Relaxed structures: Fm-3m CsH(100) on I-42d CuGaS2(110)

6 cells of CsH(100) on 3 of CuGaS2(110), with [001] along [1-11]; the film is strained by +2.0% and −3.5% in the plane and +0.2% along its normal. The learned potential PET-MAD placed the film on the substrate, for up to three pairs of terminations. DFT then relaxed up to 6 Å on each side of the interface, with the rest of the substrate held and the rest of the film rigid, and the same atoms of each slab alone.

The interface (36 Cs, 36 Cu, 36 Ga, 36 H and 72 S atoms), relaxed in r2SCAN+rVV10:
216
Lattice="6.4373 0 0 0.2435 18.2918 0 0 0 53.76" pbc="T T F"
S 3.248 2.337 6.747
S 1.183 8.434 6.747
S 5.556 14.531 6.747
S 5.389 5.406 7.071
S 3.324 11.504 7.071
S 1.26 17.601 7.071
Ga 2.929 0.373 7.592
Cu 5.068 3.237 7.6
Ga 0.864 6.47 7.592
Cu 3.003 9.334 7.6
Ga 5.237 12.568 7.592
Cu 0.939 15.431 7.6
Cu 2.353 2.87 8.768
Cu 0.289 8.968 8.768
Cu 4.661 15.065 8.768
S 2.195 5.25 8.946
Ga 4.312 6.092 8.944
S 6.568 11.347 8.946
Ga 2.247 12.189 8.944
S 4.503 17.445 8.946
Ga 6.62 18.287 8.944
S 0.088 2.283 8.979
S 4.461 8.38 8.979
S 2.397 14.477 8.979
S 3.263 2.287 10.812
Ga 5.424 3.061 10.823
S 5.42 5.346 10.83
Cu 1.143 6.093 10.808
S 1.199 8.384 10.812
Ga 3.359 9.158 10.823
S 3.355 11.443 10.83
Cu 5.516 12.19 10.808
S 5.572 14.482 10.812
Ga 1.295 15.255 10.823
S 1.29 17.541 10.83
Cu 3.451 18.287 10.808
Cu 0 0 12.699
S 6.467 2.285 12.7
Ga 2.186 3.049 12.699
S 2.218 5.337 12.697
Cu 4.373 6.097 12.699
S 4.402 8.382 12.7
Ga 0.122 9.146 12.699
S 0.153 11.434 12.697
Cu 2.308 12.194 12.699
S 2.337 14.48 12.7
Ga 4.495 15.243 12.699
S 4.526 17.531 12.697
Ga 3.219 0 14.574
S 3.25 2.288 14.576
Cu 5.405 3.049 14.574
S 5.434 5.334 14.573
Ga 1.154 6.097 14.574
S 1.185 8.385 14.576
Cu 3.34 9.146 14.574
S 3.37 11.431 14.573
Ga 5.527 12.194 14.574
S 5.558 14.482 14.576
Cu 1.276 15.243 14.574
S 1.305 17.528 14.573
S 0.031 2.288 16.448
S 4.404 8.385 16.448
S 2.34 14.482 16.448
Ga 0 0 16.45
Cu 2.186 3.049 16.45
S 2.216 5.334 16.452
Ga 4.373 6.097 16.45
Cu 0.122 9.146 16.45
S 6.588 11.431 16.452
Ga 2.308 12.194 16.45
Cu 4.495 15.243 16.45
S 4.524 17.528 16.452
Cu 3.219 0 18.326
S 3.248 2.285 18.324
Ga 5.405 3.049 18.326
S 5.436 5.337 18.328
Cu 1.154 6.097 18.326
S 1.183 8.382 18.324
Ga 3.34 9.146 18.326
S 3.372 11.434 18.328
Cu 5.527 12.194 18.326
S 5.556 14.48 18.324
Ga 1.276 15.243 18.326
S 1.307 17.531 18.328
Cu 0 0 20.202
S 6.467 2.285 20.204
Ga 2.186 3.049 20.202
S 2.218 5.337 20.2
Cu 4.373 6.097 20.202
S 4.402 8.382 20.204
Ga 0.122 9.146 20.202
S 0.153 11.434 20.2
Cu 2.308 12.194 20.202
S 2.337 14.48 20.204
Ga 4.495 15.243 20.202
S 4.526 17.531 20.2
Ga 3.219 0 22.078
S 3.25 2.288 22.079
Cu 5.405 3.049 22.078
S 5.434 5.334 22.076
Ga 1.154 6.097 22.078
S 1.185 8.385 22.079
Cu 3.34 9.146 22.078
S 3.37 11.431 22.076
Ga 5.527 12.194 22.078
S 5.558 14.482 22.079
Cu 1.276 15.243 22.078
S 1.305 17.528 22.076
S 6.444 2.285 23.947
Ga 4.387 6.116 23.937
S 4.385 8.399 23.947
Ga 2.322 12.244 23.935
Cu 2.162 3.037 23.961
S 2.229 5.34 23.966
Cu 6.545 9.151 23.955
S 0.168 11.442 23.973
S 2.339 14.513 23.955
Cu 4.516 15.236 23.988
S 4.528 17.529 23.962
Ga 0.253 18.272 23.963
S 3.218 2.204 25.819
Ga 5.334 3.033 25.809
S 5.474 5.332 25.804
S 1.162 8.291 25.814
Ga 3.271 9.171 25.808
S 3.422 11.445 25.795
S 1.347 17.531 25.822
S 5.55 14.447 25.859
Ga 1.257 15.227 25.873
Cu 1.29 5.929 26.007
Cu 5.67 12.112 26.017
Cu 3.579 18.152 25.951
Ga 1.866 3.436 27.114
Ga 6.25 9.527 27.115
Cu 6.04 0.135 27.215
Cu 4.023 6.287 27.199
Cu 1.985 12.368 27.218
S 6.413 2.341 27.698
S 4.341 8.463 27.702
S 2.325 14.521 27.73
Ga 4.524 15.293 27.779
S 4.42 17.537 27.944
S 2.201 5.388 28.03
S 6.586 11.469 28.017
H 5.158 14.582 29.044
Cs 5.083 4.443 30.683
Cs 1.824 1.33 30.845
Cs 1.296 13.62 30.902
Cs 1.832 7.433 30.979
Cs 4.872 10.352 30.968
H 5.067 7.497 31.166
Cs 5.197 16.941 31.249
H 5.025 1.491 31.277
H 1.844 4.37 31.257
H 1.768 10.665 31.275
H 1.998 16.489 31.398
H 1.726 1.433 34.224
Cs 1.769 4.481 34.223
Cs 5.006 7.531 34.232
H 1.791 7.565 34.218
H 4.966 10.712 34.15
H 1.653 13.657 34.168
Cs 4.938 1.564 34.266
H 4.995 4.555 34.293
Cs 1.737 10.568 34.275
H 5.102 16.68 34.332
Cs 4.894 13.695 34.446
Cs 1.873 16.755 34.353
Cs 1.666 1.482 37.429
H 4.884 1.482 37.429
H 1.706 4.531 37.429
Cs 4.925 4.531 37.429
Cs 1.747 7.579 37.429
H 4.965 7.579 37.429
H 1.787 10.628 37.429
Cs 5.006 10.628 37.429
Cs 1.828 13.677 37.429
H 5.047 13.677 37.429
H 1.869 16.725 37.429
Cs 5.087 16.725 37.429
H 1.666 1.482 40.594
Cs 4.884 1.482 40.594
Cs 1.706 4.531 40.594
H 4.925 4.531 40.594
H 1.747 7.579 40.594
Cs 4.965 7.579 40.594
Cs 1.787 10.628 40.594
H 5.006 10.628 40.594
H 1.828 13.677 40.594
Cs 5.047 13.677 40.594
Cs 1.869 16.725 40.594
H 5.087 16.725 40.594
Cs 1.678 1.491 43.766
H 4.875 1.481 43.778
H 1.697 4.53 43.778
Cs 4.937 4.539 43.766
Cs 1.759 7.588 43.766
H 4.957 7.578 43.778
H 1.779 10.627 43.778
Cs 5.018 10.637 43.766
Cs 1.84 13.685 43.766
H 5.038 13.676 43.778
H 1.86 16.724 43.778
Cs 5.099 16.734 43.766
H 1.662 1.476 46.86
Cs 4.885 1.48 46.927
Cs 1.706 4.529 46.927
H 4.921 4.524 46.86
H 1.743 7.573 46.86
Cs 4.966 7.577 46.927
Cs 1.788 10.626 46.927
H 5.002 10.622 46.86
H 1.824 13.67 46.86
Cs 5.047 13.674 46.927
Cs 1.869 16.723 46.927
H 5.083 16.719 46.86

The strained slab of Fm-3m CsH(100) alone (36 Cs and 36 H atoms), relaxed in r2SCAN+rVV10:
72
Lattice="6.4373 0 0 0.2435 18.2918 0 0 0 30.24" pbc="T T F"
Cs 1.679 1.512 7.205
Cs 4.94 4.562 7.204
Cs 1.799 7.604 7.204
Cs 5.066 10.662 7.22
Cs 1.863 13.705 7.175
Cs 5.104 16.757 7.207
H 4.881 1.51 7.319
H 1.698 4.551 7.311
H 5.003 7.604 7.298
H 1.83 10.649 7.321
H 5.062 13.703 7.303
H 1.871 16.746 7.327
H 4.944 4.577 10.345
H 1.798 7.598 10.34
H 1.847 13.693 10.336
H 5.108 16.766 10.349
H 1.684 1.501 10.357
Cs 4.915 1.516 10.409
Cs 1.742 4.558 10.392
Cs 5.025 7.621 10.38
Cs 1.822 10.65 10.403
H 5.036 10.666 10.361
Cs 5.072 13.716 10.396
Cs 1.905 16.752 10.418
Cs 1.696 1.519 13.568
H 4.915 1.519 13.568
H 1.737 4.568 13.568
Cs 4.956 4.568 13.568
Cs 1.778 7.617 13.568
H 4.996 7.617 13.568
H 1.818 10.665 13.568
Cs 5.037 10.665 13.568
Cs 1.859 13.714 13.568
H 5.077 13.714 13.568
H 1.899 16.762 13.568
Cs 5.118 16.762 13.568
H 1.696 1.519 16.733
Cs 4.915 1.519 16.733
Cs 1.737 4.568 16.733
H 4.956 4.568 16.733
H 1.778 7.617 16.733
Cs 4.996 7.617 16.733
Cs 1.818 10.665 16.733
H 5.037 10.665 16.733
H 1.859 13.714 16.733
Cs 5.077 13.714 16.733
Cs 1.899 16.762 16.733
H 5.118 16.762 16.733
Cs 1.708 1.528 19.904
H 4.906 1.519 19.916
H 1.728 4.567 19.916
Cs 4.968 4.577 19.904
Cs 1.79 7.625 19.904
H 4.987 7.616 19.916
H 1.809 10.664 19.916
Cs 5.049 10.674 19.904
Cs 1.871 13.723 19.904
H 5.069 13.713 19.916
H 1.891 16.762 19.916
Cs 5.13 16.771 19.904
H 1.692 1.513 22.999
H 4.952 4.562 22.999
H 1.773 7.61 22.999
H 5.033 10.659 22.999
H 1.855 13.708 22.999
H 5.114 16.756 22.999
Cs 4.915 1.517 23.065
Cs 1.737 4.566 23.065
Cs 4.997 7.615 23.065
Cs 1.818 10.663 23.065
Cs 5.078 13.712 23.065
Cs 1.9 16.761 23.065
